Relaxed crystal structures

NaLaPb2 (P4/mmm), relaxed in r2SCAN:
{"group": "P4/mmm", "cell": {"a": 5.037, "c": 4.679}, "sites": [["Na", "1a", 0, 0, 0], ["La", "1c", 0.5, 0.5, 0], ["Pb", "2e", 0, 0.5, 0.5]]}

NaLaPb2 (P4/mmm), relaxed in LDA:
{"group": "P4/mmm", "cell": {"a": 4.905, "c": 4.592}, "sites": [["Na", "1a", 0, 0, 0], ["La", "1c", 0.5, 0.5, 0], ["Pb", "2e", 0, 0.5, 0.5]]}

WZn3 (Pm-3m), relaxed in r2SCAN:
{"group": "Pm-3m", "cell": {"a": 3.822}, "sites": [["W", "1a", 0, 0, 0], ["Zn", "3c", 0, 0.5, 0.5]]}

PmCd2Sn (P4/mmm), relaxed in r2SCAN:
{"group": "P4/mmm", "cell": {"a": 4.527, "c": 4.831}, "sites": [["Pm", "1a", 0, 0, 0], ["Cd", "2e", 0, 0.5, 0.5], ["Sn", "1c", 0.5, 0.5, 0]]}
